Relaxed structures: I4/mmm MoSi2(101) on C2/m AlNbO4(001)

7 cells of MoSi2(101) on 4 of AlNbO4(001), with [13-1] along [1-10]; the film is strained by +0.0% and −3.8% in the plane and +0.7% along its normal. The learned potential PET-MAD placed the film on the substrate, for up to three pairs of terminations. DFT then relaxed up to 6 Å on each side of the interface, with the rest of the substrate held and the rest of the film rigid, and the same atoms of each slab alone.

The interface (24 Al, 28 Mo, 24 Nb, 96 O and 56 Si atoms), relaxed in r2SCAN+rVV10:
228
Lattice="1.8774 6.0536 0 -13.142 6.0536 0 0 0 43.2" pbc="T T F"
O -1.879 2.042 6.68
O -11.266 8.096 6.68
O -7.511 8.096 6.68
O -3.756 8.096 6.68
O -7.51 4.274 6.813
O -3.755 4.274 6.813
O 0 4.274 6.813
O -9.387 10.327 6.813
O -9.387 5.829 6.936
O -5.632 5.829 6.936
O -1.877 5.829 6.936
O -11.264 11.882 6.936
Al -5.632 3.841 7.061
Al -1.877 3.84 7.061
Al -11.264 9.894 7.061
Al -7.509 9.894 7.061
Nb -11.265 6.357 7.327
Nb -7.51 6.357 7.327
Nb -3.755 6.357 7.327
Nb -0.001 6.357 7.327
O -5.633 3.739 8.85
O -1.879 3.739 8.85
O -11.266 9.792 8.85
O -7.511 9.792 8.85
O -11.266 6.489 9.116
O -7.511 6.489 9.116
O -3.756 6.489 9.116
O -0.001 6.489 9.116
Nb -5.635 3.883 10.633
Nb -1.88 3.883 10.633
Nb -11.267 9.937 10.633
Nb -7.513 9.936 10.633
O -7.511 4.408 10.832
O -3.756 4.408 10.832
O -0.002 4.408 10.832
O -9.389 10.462 10.832
Al -11.265 6.345 10.966
Al -7.51 6.345 10.966
Al -3.755 6.345 10.966
Al 0 6.345 10.966
O -1.879 2.115 11.221
O -9.386 6.001 11.19
O -5.632 6.001 11.19
O -1.877 6.001 11.19
O -11.266 8.168 11.221
O -7.511 8.168 11.221
O -3.756 8.168 11.221
O -11.264 12.054 11.19
O -5.632 4.049 12.916
O -1.877 4.049 12.916
O -11.265 6.226 12.947
O -7.51 6.226 12.947
O -3.755 6.226 12.947
O 0 6.226 12.947
O -11.265 10.102 12.916
O -7.51 10.102 12.916
Al -9.387 5.876 13.157
Al -5.632 5.876 13.157
Al -1.877 5.876 13.157
Al -11.265 11.929 13.157
O -3.755 1.758 13.326
O 0 1.757 13.326
O -9.387 7.811 13.326
O -5.632 7.811 13.326
Nb -1.877 2.283 13.532
Nb -11.265 8.337 13.532
Nb -7.51 8.337 13.532
Nb -3.755 8.337 13.532
O -9.387 5.721 14.984
O -5.632 5.721 14.984
O -1.877 5.721 14.984
O -11.265 11.775 14.984
O -1.877 2.424 15.319
O -11.265 8.478 15.319
O -7.51 8.478 15.319
O -3.755 8.478 15.319
Nb -9.387 5.863 16.771
Nb -5.632 5.863 16.771
Nb -1.877 5.863 16.771
Nb -11.265 11.916 16.771
O -11.265 6.388 16.978
O -7.51 6.388 16.978
O -3.755 6.388 16.978
O 0 6.388 16.978
Al -1.877 2.27 17.146
Al -11.265 8.323 17.146
Al -7.51 8.323 17.146
Al -3.755 8.323 17.146
O -3.755 1.919 17.356
O 0 1.919 17.356
O -5.632 4.097 17.388
O -1.877 4.097 17.388
O -9.387 7.973 17.356
O -5.632 7.973 17.356
O -11.265 10.15 17.388
O -7.51 10.15 17.388
O -1.875 2.159 19.128
O -5.632 6.028 19.083
O -1.872 6.019 19.055
O -13.134 6.056 19.086
O -9.385 6.052 19.079
O -11.249 8.233 19.102
O -7.522 8.213 19.12
O -3.752 8.204 19.086
Al -3.772 1.797 19.329
Al 0.024 1.83 19.324
Al -5.632 7.848 19.348
Al -9.389 7.88 19.34
O -7.504 3.725 19.369
O 0.011 3.775 19.407
O -9.381 9.849 19.545
O -3.745 3.742 19.553
Nb -5.652 4.248 19.67
Nb -1.86 4.261 19.671
Nb -7.474 10.33 19.664
Nb -11.267 10.35 19.708
O -2.055 7.608 21.12
O 0.115 1.836 21.154
O -5.61 7.734 21.183
O -9.444 7.81 21.182
O -5.808 4.318 21.447
O -9.103 4.429 21.427
O -1.719 4.404 21.475
O -11.366 10.594 21.491
Nb 0.007 1.899 22.944
Nb -1.913 7.761 22.904
O -1.914 1.654 23.004
Nb -5.624 7.718 22.997
Nb -9.376 7.958 22.967
O -3.771 3.745 23.211
Al -5.597 4.19 23.249
Al -9.264 4.394 23.214
Al -2.179 4.465 23.187
O -7.433 8.405 23.189
Al -10.814 10.551 23.233
O -3.852 8.4 23.283
O -11.276 8.745 23.313
O -9.147 10.061 23.261
O -5.523 5.97 23.409
O -9.337 6.192 23.434
O -12.679 6.269 23.422
O -2.328 6.111 23.675
O -7.492 4.112 23.844
O -0.797 3.682 24.024
Si -7.221 4.242 25.669
Si -0.842 3.515 25.78
Si -4.522 6.14 25.949
Si -11.412 11.288 25.933
Si -3.569 1.875 26
Si -10.597 6.95 26.011
Si -7.899 8.678 25.983
Mo -1.366 1.208 26.838
Mo -4.878 3.828 26.796
Mo -2.168 5.565 26.795
Mo -8.345 6.373 26.831
Mo -11.801 8.986 26.845
Mo -5.667 8.109 26.88
Mo -9.131 10.707 26.867
Si -2.595 3.256 27.732
Si 0.067 4.945 27.734
Si -3.418 7.555 27.736
Si -8.755 4.076 27.774
Si -6.123 5.791 27.777
Si -12.273 6.669 27.784
Si -9.57 8.398 27.794
Si -0.348 2.618 28.725
Si -6.519 3.469 28.738
Si -3.841 5.211 28.713
Si -1.157 6.943 28.725
Si -9.999 6.058 28.756
Si -7.325 7.786 28.763
Si -10.816 10.384 28.752
Mo -4.255 2.862 29.758
Mo -1.577 4.6 29.75
Mo -7.747 5.45 29.783
Mo 1.105 6.325 29.765
Mo -5.061 7.179 29.776
Mo -11.233 8.05 29.781
Mo -8.555 9.776 29.784
Si -1.998 2.257 30.753
Si 0.678 3.983 30.753
Si -5.479 4.843 30.752
Si -11.657 5.712 30.762
Si -2.8 6.577 30.753
Si -8.973 7.435 30.765
Si -6.289 9.166 30.755
Si 0.259 1.632 31.751
Si -3.228 4.227 31.751
Si -9.396 5.091 31.751
Si -0.546 5.956 31.751
Si -6.715 6.821 31.751
Si -4.032 8.55 31.751
Si -10.201 9.415 31.751
Mo -3.648 1.881 32.725
Mo -0.967 3.61 32.725
Mo -7.135 4.475 32.725
Mo -4.453 6.205 32.725
Mo -10.622 7.069 32.725
Mo -7.94 8.799 32.725
Mo -11.427 11.393 32.725
Si -1.391 1.274 33.757
Si -4.878 3.869 33.757
Si -2.196 5.598 33.757
Si -8.364 6.463 33.757
Si -5.682 8.193 33.757
Si -11.851 9.057 33.757
Si -9.169 10.787 33.757
Si -2.623 3.256 34.737
Si -8.791 4.121 34.737
Si 0.059 4.986 34.737
Si -6.109 5.85 34.737
Si -12.278 6.715 34.737
Si -3.427 7.58 34.737
Si -9.596 8.445 34.737
Mo -0.376 2.668 35.654
Mo -6.545 3.533 35.654
Mo -3.863 5.263 35.654
Mo -10.031 6.128 35.654
Mo -1.181 6.992 35.654
Mo -7.349 7.857 35.654
Mo -10.836 10.451 35.654
Si -4.283 2.938 36.598
Si -1.601 4.668 36.598
Si -7.769 5.532 36.598
Si 1.081 6.397 36.598
Si -5.087 7.262 36.598
Si -11.256 8.127 36.598
Si -8.574 9.856 36.598

The strained slab of I4/mmm MoSi2(101) alone (28 Mo and 56 Si atoms), relaxed in r2SCAN+rVV10:
84
Lattice="1.8774 6.0536 0 -13.142 6.0536 0 0 0 24" pbc="T T F"
Si -3.576 1.9 6.655
Si -0.893 3.63 6.655
Si -7.062 4.494 6.655
Si -4.38 6.224 6.655
Si -10.549 7.089 6.655
Si -7.867 8.818 6.655
Si -11.354 11.413 6.655
Mo -1.319 1.318 7.577
Mo -4.806 3.913 7.577
Mo -2.124 5.642 7.577
Mo -8.292 6.507 7.577
Mo -5.61 8.236 7.577
Mo -11.779 9.101 7.577
Mo -9.097 10.831 7.577
Si -2.564 3.327 8.494
Si -8.733 4.192 8.494
Si 0.118 5.057 8.494
Si -6.051 5.921 8.494
Si -12.219 6.786 8.493
Si -3.369 7.651 8.494
Si -9.537 8.516 8.493
Si -0.306 2.712 9.479
Si -6.475 3.577 9.479
Si -3.793 5.307 9.479
Si -9.962 6.172 9.479
Si -1.111 7.036 9.479
Si -7.28 7.901 9.479
Si -10.766 10.496 9.479
Mo -0.726 0.369 10.512
Mo -4.213 2.963 10.512
Mo -1.531 4.693 10.512
Mo -7.699 5.557 10.512
Mo -5.017 7.287 10.512
Mo -11.186 8.152 10.512
Mo -8.504 9.881 10.512
Si -1.952 2.352 11.496
Si 0.73 4.081 11.496
Si -5.439 4.946 11.496
Si -11.608 5.811 11.496
Si -2.757 6.676 11.496
Si -8.926 7.54 11.496
Si -6.244 9.27 11.496
Si 0.305 1.73 12.491
Si -3.181 4.325 12.491
Si -9.35 5.19 12.491
Si -0.499 6.054 12.491
Si -6.668 6.919 12.491
Si -3.986 8.649 12.491
Si -10.155 9.514 12.491
Mo -3.602 1.979 13.465
Mo -0.92 3.708 13.465
Mo -7.089 4.573 13.465
Mo -4.407 6.303 13.465
Mo -10.575 7.168 13.465
Mo -7.893 8.897 13.465
Mo -11.38 11.492 13.465
Si -1.345 1.372 14.497
Si -4.831 3.967 14.497
Si -2.149 5.696 14.497
Si -8.318 6.561 14.497
Si -5.636 8.291 14.497
Si -11.805 9.156 14.497
Si -9.122 10.885 14.497
Si -2.576 3.354 15.477
Si -8.745 4.219 15.477
Si 0.106 5.084 15.477
Si -6.063 5.949 15.477
Si -12.232 6.814 15.477
Si -3.381 7.678 15.477
Si -9.55 8.543 15.477
Mo -0.33 2.767 16.394
Mo -6.498 3.631 16.394
Mo -3.816 5.361 16.394
Mo -9.985 6.226 16.394
Mo -1.134 7.091 16.394
Mo -7.303 7.955 16.394
Mo -10.79 10.55 16.394
Si -0.75 0.442 17.338
Si -4.236 3.036 17.338
Si -1.554 4.766 17.338
Si -7.723 5.631 17.338
Si -5.041 7.36 17.338
Si -11.21 8.225 17.338
Si -8.528 9.955 17.338
